Relaxed surfaces of GeMn8 (I4/mmm)

Miller indices refer to the conventional cell with roughly a = 8.1 Å, c = 3.8 Å. A slab's termination, or an adsorbate's site, needn't be the most stable one. Unless it was free, the lattice is the bulk crystal's, which may come from another functional.

A (110) slab (2 Ge and 16 Mn atoms, net moment 2.1 μB), relaxed in r2SCAN with the first 6 atoms held:
18
Lattice="3.893 0 0 1.9465 5.7071 0 0 0 23.9662" pbc="T T F"
Ge 1.946 0 11.031
Mn 3.893 1.907 11.031
Mn 1.946 3.8 11.031
Mn 0 0 12.935
Mn 1.946 1.896 12.981
Mn 3.893 3.811 12.981
Mn 1.946 0 7.143
Mn 3.893 1.855 7.236
Mn 1.946 3.852 7.236
Mn 0 0 9.143
Mn 1.946 1.896 9.092
Mn 3.893 3.811 9.092
Mn 1.946 0 14.902
Mn 3.893 1.924 14.874
Mn 1.946 3.783 14.874
Ge 0 0 16.712
Mn 1.946 1.805 16.85
Mn 3.893 3.902 16.85

A (301) slab (10 Ge and 80 Mn atoms), relaxed in r2SCAN:
90
Lattice="8.1652 0 0 0.1872 14.1768 0 0 0 23.2099" pbc="T T F"
Mn 1.401 0.736 7.131
Mn 6.773 0.766 7.087
Mn 2.844 3.133 7.1
Ge 5.497 3.134 7.113
Mn 6.92 5.437 7.101
Mn 1.499 5.515 7.14
Mn 4.248 5.503 7.07
Mn 5.578 7.824 7.131
Mn 2.784 7.855 7.087
Ge 1.508 10.222 7.113
Mn 7.02 10.221 7.1
Mn 2.931 12.525 7.101
Mn 0.259 12.591 7.07
Mn 5.675 12.603 7.14
Mn 4.08 0.776 7.185
Mn 8.186 3.166 7.16
Mn 8.257 7.865 7.185
Mn 4.197 10.254 7.16
Mn 4.163 3.904 9.348
Mn 2.841 6.299 9.332
Mn 0.174 10.992 9.348
Mn 7.017 13.387 9.332
Mn 0.025 1.58 9.37
Ge 2.754 1.581 9.421
Mn 5.492 1.587 9.395
Mn 1.431 3.933 9.364
Mn 6.868 3.959 9.414
Mn 0.102 6.288 9.358
Mn 5.543 6.334 9.396
Mn 1.503 8.676 9.395
Mn 4.202 8.669 9.37
Ge 6.931 8.669 9.421
Mn 2.879 11.047 9.414
Mn 5.607 11.022 9.364
Mn 1.554 13.422 9.396
Mn 4.278 13.377 9.358
Ge 0 0 11.605
Mn 5.441 0.007 11.588
Mn 1.387 2.329 11.616
Mn 4.113 2.382 11.633
Mn 6.843 2.373 11.634
Mn 0.064 4.707 11.577
Mn 5.499 4.716 11.576
Mn 2.789 4.76 11.594
Mn 1.452 7.096 11.588
Ge 4.176 7.088 11.605
Mn 6.9 7.081 11.622
Mn 5.563 9.417 11.616
Mn 2.854 9.461 11.634
Mn 8.289 9.47 11.633
Mn 1.51 11.804 11.576
Mn 4.24 11.795 11.577
Mn 6.966 11.848 11.594
Mn 2.911 14.169 11.622
Mn 6.798 0.755 13.814
Mn 5.473 3.13 13.796
Mn 2.745 3.155 13.846
Ge 1.422 5.508 13.789
Mn 4.151 5.508 13.84
Mn 6.849 5.501 13.815
Mn 2.809 7.843 13.814
Mn 1.484 10.218 13.796
Mn 6.922 10.243 13.846
Mn 2.86 12.589 13.815
Ge 5.598 12.596 13.789
Mn 8.327 12.597 13.84
Mn 1.335 0.789 13.878
Mn 4.075 0.8 13.852
Mn 8.179 3.184 13.862
Mn 5.511 7.878 13.878
Mn 8.251 7.889 13.852
Mn 4.19 10.273 13.862
Mn 4.155 3.923 16.05
Mn 0.096 6.312 16.025
Mn 0.166 11.011 16.05
Mn 4.272 13.401 16.025
Mn 2.677 1.573 16.07
Mn 8.094 1.585 16.14
Mn 5.421 1.651 16.109
Mn 1.333 3.955 16.11
Ge 6.845 3.955 16.096
Mn 5.568 6.322 16.123
Mn 2.775 6.353 16.079
Mn 1.432 8.74 16.109
Mn 4.105 8.674 16.14
Mn 6.853 8.662 16.07
Ge 2.856 11.043 16.096
Mn 5.509 11.044 16.11
Mn 1.58 13.41 16.123
Mn 6.951 13.441 16.079

A (100) slab (6 Ge and 48 Mn atoms), relaxed in r2SCAN with the first 18 atoms held:
54
Lattice="3.893 0 0 0 16.2674 0 0 0 25.1603" pbc="T T F"
Mn 0 2.595 11.206
Mn 0 5.289 11.242
Ge 0 8.009 11.224
Mn 0 10.728 11.206
Mn 0 13.423 11.242
Ge 0 16.142 11.224
Mn 1.946 1.213 12.583
Mn 1.946 3.939 12.571
Mn 1.946 6.652 12.56
Mn 1.946 9.347 12.583
Mn 1.946 12.073 12.571
Mn 1.946 14.785 12.56
Mn 0 2.541 13.932
Mn 0 7.949 13.943
Mn 0 10.675 13.932
Mn 0 16.083 13.943
Mn 0 5.237 13.954
Mn 0 13.37 13.954
Mn 1.946 1.35 7.068
Mn 1.946 6.676 7.116
Mn 1.946 9.484 7.068
Mn 1.946 14.81 7.116
Ge 1.946 4.021 7.293
Ge 1.946 12.154 7.293
Mn 0 2.674 8.43
Mn 0 10.807 8.43
Mn 0 5.3 8.516
Mn 0 8.047 8.484
Mn 0 13.433 8.516
Mn 0 16.181 8.484
Mn 1.946 1.21 9.838
Mn 1.946 9.344 9.838
Mn 1.946 3.923 9.941
Mn 1.946 6.653 9.867
Mn 1.946 12.057 9.941
Mn 1.946 14.787 9.867
Mn 1.946 1.176 15.32
Ge 1.946 3.862 15.312
Mn 1.946 6.595 15.259
Mn 1.946 9.31 15.32
Ge 1.946 11.996 15.312
Mn 1.946 14.728 15.259
Mn 0 5.25 16.637
Mn 0 7.979 16.577
Mn 0 13.384 16.637
Mn 0 16.113 16.577
Mn 0 2.571 16.826
Mn 0 10.705 16.826
Mn 1.946 6.654 17.972
Mn 1.946 14.788 17.972
Mn 1.946 1.138 18.07
Mn 1.946 3.917 18.098
Mn 1.946 9.272 18.07
Mn 1.946 12.05 18.098

A (211) slab (8 Ge and 64 Mn atoms), relaxed in r2SCAN:
72
Lattice="8.1652 0 0 2.7841 11.9059 0 0 0 24.0054" pbc="T T F"
Mn 3.974 1.57 7.224
Mn 1.201 1.762 7.192
Mn 5.366 7.523 7.224
Mn 2.593 7.715 7.192
Mn 6.621 1.516 7.291
Mn 8.013 7.469 7.291
Mn 4.002 5.267 7.874
Mn 5.394 11.22 7.874
Mn 1.267 5.293 7.976
Ge 6.691 5.269 7.952
Mn 2.66 11.246 7.976
Ge 8.083 11.222 7.952
Mn 2.672 3.16 8.896
Mn 5.349 3.209 8.93
Mn 8.051 3.16 8.929
Mn 4.064 9.113 8.896
Mn 9.443 9.113 8.929
Mn 6.741 9.162 8.93
Mn 1.272 0.924 9.752
Mn 3.986 0.899 9.774
Mn 6.707 0.968 9.828
Mn 2.664 6.877 9.752
Mn 5.378 6.852 9.774
Mn 8.099 6.921 9.828
Mn 1.269 4.715 10.682
Ge 3.985 4.722 10.676
Mn 6.713 4.735 10.694
Mn 2.661 10.668 10.682
Ge 5.377 10.675 10.676
Mn 8.105 10.688 10.694
Mn 2.592 2.534 11.543
Mn 5.314 2.501 11.531
Mn 3.984 8.487 11.543
Mn 6.706 8.454 11.531
Mn 8.043 2.494 11.551
Mn 9.435 8.447 11.551
Mn 1.21 0.31 12.463
Mn 3.924 0.349 12.454
Mn 6.653 0.343 12.474
Mn 2.602 6.263 12.463
Mn 5.316 6.302 12.454
Mn 8.045 6.296 12.474
Ge 1.209 4.075 13.33
Mn 3.925 4.082 13.323
Mn 6.646 4.061 13.311
Ge 2.601 10.028 13.33
Mn 5.317 10.035 13.323
Mn 8.038 10.014 13.311
Mn 5.26 1.876 14.178
Mn 7.981 1.944 14.232
Mn 6.652 7.829 14.178
Mn 9.373 7.897 14.232
Mn 2.53 1.919 14.253
Mn 3.922 7.872 14.253
Mn 2.522 5.636 15.109
Mn 5.308 5.636 15.076
Mn 8.01 5.588 15.075
Mn 9.402 11.541 15.075
Mn 3.914 11.589 15.109
Mn 6.7 11.589 15.076
Mn 3.926 3.503 16.03
Mn 5.318 9.456 16.03
Mn 1.192 3.53 16.131
Ge 6.668 3.528 16.053
Mn 2.584 9.483 16.131
Ge 8.06 9.481 16.053
Mn 5.346 1.327 16.714
Mn 6.738 7.28 16.714
Mn 2.601 1.081 16.814
Mn 7.993 1.274 16.782
Mn 3.993 7.034 16.814
Mn 9.385 7.227 16.782
